Relaxed structures: YFe4As2

Films of YFe4As2 with (100) faces were cut to different thicknesses. Each has the bulk's composition, and bare surfaces. Indices refer to the conventional cell of the ordered crystal (P42/mnm). The in-plane lattice was held at the bulk's, and all atoms relaxed.

The (100) surface of YFe4As2 (P42/mnm), 3.6 Å film, spin-polarized, relaxed in PBEsol:
7
Lattice="7.1446 0 0 0 3.6597 0 0 0 16.1536" pbc="T T F"
As 5.523 1.83 6.594
Fe 4.25 0 7.215
Fe 2.719 1.83 7.348
Y 0 0 8.077
Fe 4.426 1.83 8.805
Fe 2.895 0 8.939
As 1.622 1.83 9.559

The (100) surface of YFe4As2 (P42/mnm), 3.6 Å film, spin-polarized, relaxed in r2SCAN (doubtful):
7
Lattice="7.5659 0 0 0 3.7193 0 0 0 16.1536" pbc="T T F"
As 5.92 1.86 6.686
Fe 4.498 0 7.115
Fe 2.932 1.86 7.28
Y 0 0 8.077
Fe 4.634 1.86 8.874
Fe 3.067 0 9.038
As 1.646 1.86 9.468

The (100) surface of YFe4As2 (P42/mnm), 7.1 Å film, spin-polarized, relaxed in PBEsol:
14
Lattice="7.1446 0 0 0 3.6597 0 0 0 19.7254" pbc="T T F"
As 5.307 1.83 6.449
Fe 4.171 0 7.29
Fe 2.747 1.83 7.508
Y 7.111 0 7.935
Fe 4.684 1.83 8.756
Fe 2.995 0 9.225
As 1.564 1.83 9.548
As 5.136 0 10.178
Fe 6.567 1.83 10.5
Fe 1.111 0 10.969
Y 3.538 1.83 11.79
Fe 6.319 0 12.217
Fe 0.599 1.83 12.436
As 1.735 0 13.276

The (100) surface of YFe4As2 (P42/mnm), 7.1 Å film, spin-polarized, relaxed in r2SCAN (doubtful):
14
Lattice="7.5659 0 0 0 3.7193 0 0 0 19.7254" pbc="T T F"
As 5.912 1.86 6.356
Fe 4.439 0 6.791
Fe 2.913 1.86 7.46
Y 7.421 0 8.022
Fe 4.975 1.86 8.658
Fe 3.09 0 9.101
As 1.513 1.86 9.5
As 5.296 0 10.225
Fe 6.873 1.86 10.624
Fe 1.192 0 11.067
Y 3.638 1.86 11.703
Fe 6.696 0 12.266
Fe 0.657 1.86 12.934
As 2.129 0 13.369

The (100) surface of YFe4As2 (P42/mnm), 10.7 Å film, spin-polarized, relaxed in PBEsol:
21
Lattice="7.1446 0 0 0 3.6597 0 0 0 23.2973" pbc="T T F"
As 5.33 1.83 6.442
Fe 4.14 0 7.25
Fe 2.695 1.83 7.543
Y 7.132 0 7.915
Fe 4.667 1.83 8.718
Fe 2.969 0 9.205
As 1.505 1.83 9.604
As 5.193 0 10.088
Fe 6.563 1.83 10.627
Fe 1.037 0 11.054
Y 3.572 1.83 11.649
Fe 6.107 0 12.243
Fe 0.581 1.83 12.67
As 1.951 0 13.21
As 5.639 1.83 13.693
Fe 4.175 0 14.093
Fe 2.477 1.83 14.58
Y 0.012 0 15.383
Fe 4.449 1.83 15.754
Fe 3.005 0 16.047
As 1.815 1.83 16.855

The (100) surface of YFe4As2 (P42/mnm), 10.7 Å film, spin-polarized, relaxed in r2SCAN (doubtful):
21
Lattice="7.5659 0 0 0 3.7193 0 0 0 23.2973" pbc="T T F"
As 5.977 1.86 6.232
Fe 4.501 0 6.696
Fe 2.958 1.86 7.365
Y 7.501 0 7.893
Fe 5.028 1.86 8.528
Fe 3.15 0 8.985
As 1.593 1.86 9.438
As 5.381 0 10.06
Fe 6.94 1.86 10.5
Fe 1.134 0 11.013
Y 3.783 1.86 11.649
Fe 6.431 0 12.284
Fe 0.626 1.86 12.798
As 2.184 0 13.237
As 5.973 1.86 13.859
Fe 4.416 0 14.313
Fe 2.538 1.86 14.769
Y 0.065 0 15.405
Fe 4.608 1.86 15.932
Fe 3.065 0 16.601
As 1.589 1.86 17.065
